Relaxed surfaces of Ta3GaC (Cmcm)

Miller indices refer to the conventional cell with roughly a = 3.2 Å, b = 10.9 Å, c = 8.4 Å. A slab's termination, or an adsorbate's site, needn't be the most stable one. Unless it was free, the lattice is the bulk crystal's, which may come from another functional.

A (010) slab (4 C, 4 Ga and 12 Ta atoms), relaxed in r2SCAN:
20
Lattice="3.2267 0 0 0 8.3645 0 0 0 25.8626" pbc="T T F"
Ga 0 6.273 7.465
Ta 1.613 4.619 8.871
Ta 1.613 7.928 8.871
Ta 0 2.091 9.715
C 0 4.183 10.217
C 0 8.363 10.217
Ta 0 6.273 10.766
Ta 1.613 0.424 11.633
Ta 1.613 3.758 11.633
Ga 1.613 6.273 12.879
Ga 0 2.091 12.984
Ta 0 4.606 14.229
Ta 0 7.94 14.229
Ta 1.613 2.091 15.096
C 1.613 0.001 15.645
C 1.613 4.181 15.645
Ta 1.613 6.273 16.147
Ta 0 0.437 16.992
Ta 0 3.746 16.992
Ga 1.613 2.091 18.398

A (010) slab with OH added as an adsorbate (8 C, 8 Ga, 1 H, 1 O and 24 Ta atoms), relaxed in r2SCAN with the first 20 atoms held:
42
Lattice="6.4533 0 0 0 8.3645 0 0 0 25.8626" pbc="T T F"
Ga 0 6.273 6.215
Ga 3.227 6.273 6.215
Ta 1.613 4.619 7.621
Ta 4.84 4.619 7.621
Ta 1.613 7.928 7.621
Ta 4.84 7.928 7.621
Ta 0 2.091 8.465
Ta 3.227 2.091 8.465
C 0 4.183 8.967
C 3.227 4.183 8.967
C 0 8.363 8.967
C 3.227 8.363 8.967
Ta 0 6.273 9.516
Ta 3.227 6.273 9.516
Ta 1.613 0.424 10.383
Ta 4.84 0.424 10.383
Ta 1.613 3.758 10.383
Ta 4.84 3.758 10.383
Ga 1.613 6.273 11.629
Ga 4.84 6.273 11.629
Ga 0 2.091 11.746
Ga 3.227 2.091 11.748
Ta 0 4.588 12.969
Ta 3.227 4.627 12.978
Ta 3.227 7.92 12.978
Ta 0 7.958 12.969
Ta 1.622 2.091 13.874
Ta 4.832 2.091 13.874
C 1.617 4.195 14.398
C 4.837 4.195 14.399
C 1.617 8.351 14.398
C 4.837 8.351 14.399
Ta 1.514 6.273 14.936
Ta 4.941 6.273 14.936
Ta 0.001 0.455 15.741
Ta 3.227 0.457 15.744
Ta 0.001 3.728 15.741
Ta 3.227 3.726 15.744
O 3.226 6.273 16.371
Ga 1.637 2.091 17.143
Ga 4.818 2.091 17.142
H 3.226 6.273 17.335

A (010) slab with OH added as an adsorbate (8 C, 8 Ga, 1 H, 1 O and 24 Ta atoms), relaxed in r2SCAN with the first 20 atoms held:
42
Lattice="6.4533 0 0 0 8.3645 0 0 0 25.8626" pbc="T T F"
Ga 0 6.273 6.215
Ga 3.227 6.273 6.215
Ta 1.613 4.619 7.621
Ta 4.84 4.619 7.621
Ta 1.613 7.928 7.621
Ta 4.84 7.928 7.621
Ta 0 2.091 8.465
Ta 3.227 2.091 8.465
C 0 4.183 8.967
C 3.227 4.183 8.967
C 0 8.363 8.967
C 3.227 8.363 8.967
Ta 0 6.273 9.516
Ta 3.227 6.273 9.516
Ta 1.613 0.424 10.383
Ta 4.84 0.424 10.383
Ta 1.613 3.758 10.383
Ta 4.84 3.758 10.383
Ga 1.613 6.273 11.629
Ga 4.84 6.273 11.629
Ga 0.006 2.08 11.735
Ga 3.221 2.08 11.735
Ta 0.003 4.591 12.938
Ta 3.223 4.591 12.938
Ta 3.229 7.946 12.99
Ta 6.451 7.946 12.99
Ta 4.84 2.082 13.825
Ta 1.613 2.097 13.86
C 4.84 4.168 14.34
C 1.613 0.007 14.384
C 4.84 0.002 14.443
C 1.613 4.218 14.368
Ta 4.84 6.248 14.831
Ta 1.613 6.273 14.974
Ta 3.247 3.757 15.705
Ta 6.433 3.757 15.705
Ta 0.022 0.379 15.795
Ta 3.205 0.379 15.795
O 1.613 7.407 16.78
Ga 4.84 2.088 17.133
Ga 1.613 2.206 17.111
H 1.613 6.973 17.638
